Relaxed structures from a DFT study of AlH2Cp adsorbed on Al/Co-terminated CoAl(110)

They can include metastable forms and reference structures, such as a clean host or a free molecule. Learned potentials proposed many of the starting structures, and made any amorphous part.

A slab (Al33C5Co32H7), relaxed in rev-vdW-DF2 with the first 32 atoms held:
77
Lattice="9.8332 0 0 -3.2777 9.2708 0 0 0 22.5" pbc="T T F"
Al 0 0 6
Co 2.458 0 6
Al 4.917 0 6
Co 7.375 0 6
Co -0.819 2.318 6
Al 1.639 2.318 6
Co 4.097 2.318 6
Al 6.555 2.318 6
Al -1.639 4.635 6
Co 0.819 4.635 6
Al 3.278 4.635 6
Co 5.736 4.635 6
Co -2.458 6.953 6
Al 0 6.953 6
Co 2.458 6.953 6
Al 4.917 6.953 6
Co 0.819 1.159 8.007
Al 3.278 1.159 8.007
Co 5.736 1.159 8.007
Al 8.194 1.159 8.007
Al 0 3.477 8.007
Co 2.458 3.477 8.007
Al 4.917 3.477 8.007
Co 7.375 3.477 8.007
Co -0.819 5.794 8.007
Al 1.639 5.794 8.007
Co 4.097 5.794 8.007
Al 6.555 5.794 8.007
Al -1.639 8.112 8.007
Co 0.819 8.112 8.007
Al 3.278 8.112 8.007
Co 5.736 8.112 8.007
Al 0.003 0.003 9.988
Al 4.911 0.005 10.049
Co 7.361 0.011 10.016
Al 1.626 2.318 10.016
Co 4.109 2.312 10.014
Al 6.555 2.319 10.037
Co 9.007 2.316 9.991
Al -1.636 4.63 9.999
Co 0.82 4.635 9.987
Al 3.273 4.633 10.005
Co 5.721 4.647 9.997
Co -2.451 6.949 9.978
Al -0.001 6.95 10.034
Co 2.456 6.961 10.027
Al 4.925 6.953 10.021
Co -0.808 9.255 10.014
Co 0.79 1.117 11.931
Co 2.46 3.486 11.925
Co 7.414 3.5 11.933
Co -0.824 5.742 11.934
Co 5.769 8.112 11.941
Co 4.111 5.75 12.023
Al 8.19 1.142 12.113
Al 3.221 1.181 12.051
Co 5.705 1.158 12.084
Al 0.017 3.447 12.142
Al 4.952 3.485 12.067
Al 1.634 5.799 12.061
Al 6.586 5.792 12.091
Al -1.651 8.074 12.098
Co 0.827 8.12 12.075
Al 3.295 8.131 12.06
H 3.61 5.649 13.475
C 4.769 0.981 13.948
Al 4.775 7.175 13.926
C 0.651 9.011 13.945
C 6.158 0.578 14.014
C 1.544 7.873 13.999
C 2.959 8.356 14.271
H 6.879 1.223 14.524
H 4.409 1.881 14.455
H 1.213 6.959 14.502
H -0.316 9.008 14.456
H 3.209 8.171 15.336
H 5.328 6.841 15.384

A slab (Al33C5Co32H7), relaxed in rev-vdW-DF2 with the first 32 atoms held:
77
Lattice="9.8332 0 0 -3.2777 9.2708 0 0 0 22.5" pbc="T T F"
Al 0 0 6
Co 2.458 0 6
Al 4.917 0 6
Co 7.375 0 6
Co -0.819 2.318 6
Al 1.639 2.318 6
Co 4.097 2.318 6
Al 6.555 2.318 6
Al -1.639 4.635 6
Co 0.819 4.635 6
Al 3.278 4.635 6
Co 5.736 4.635 6
Co -2.458 6.953 6
Al 0 6.953 6
Co 2.458 6.953 6
Al 4.917 6.953 6
Co 0.819 1.159 8.007
Al 3.278 1.159 8.007
Co 5.736 1.159 8.007
Al 8.194 1.159 8.007
Al 0 3.477 8.007
Co 2.458 3.477 8.007
Al 4.917 3.477 8.007
Co 7.375 3.477 8.007
Co -0.819 5.794 8.007
Al 1.639 5.794 8.007
Co 4.097 5.794 8.007
Al 6.555 5.794 8.007
Al -1.639 8.112 8.007
Co 0.819 8.112 8.007
Al 3.278 8.112 8.007
Co 5.736 8.112 8.007
Al 4.917 0.003 10.012
Al 9.825 0.005 10.019
Co -0.806 2.319 9.999
Co 4.093 2.313 9.996
Al 6.544 2.333 10.015
Al -1.639 4.637 9.995
Co 0.824 4.625 9.986
Al 3.285 4.635 10.005
Co 5.736 4.645 9.993
Al 0.008 6.94 10.023
Co 2.449 6.966 10.005
Al 4.922 6.96 10.045
Co 7.369 6.96 10.006
Co -0.823 9.265 10.018
Co 4.098 9.262 10
Al 1.636 2.309 10.05
Co 5.713 1.157 11.934
Co 2.498 3.491 11.942
Co 7.4 3.529 11.933
Co 4.096 5.768 11.941
Al 8.11 1.235 12.013
Co -0.814 5.776 11.961
Al -1.627 8.086 12.039
Co 0.849 8.128 12.039
Co 0.776 1.099 12.086
Al 3.258 1.164 12.097
Al 0.023 3.484 12.12
Al 4.946 3.478 12.145
Al 1.655 5.766 12.081
Al 6.556 5.809 12.119
Al 3.292 8.088 12.114
Co 5.751 8.205 12.059
H 1.058 8.461 13.522
C -2.94 8.957 13.726
H 5.839 8.458 13.789
Al -0.189 7.013 13.958
C 0.39 1.101 14.117
H -0.524 1.671 14.329
C -1.876 8.24 14.547
C 1.516 1.253 15.026
H -2.287 7.379 15.102
C 2.046 0.03 15.326
H 0.366 6.515 15.368
H 1.828 2.207 15.452
H -0.411 9.126 16.023
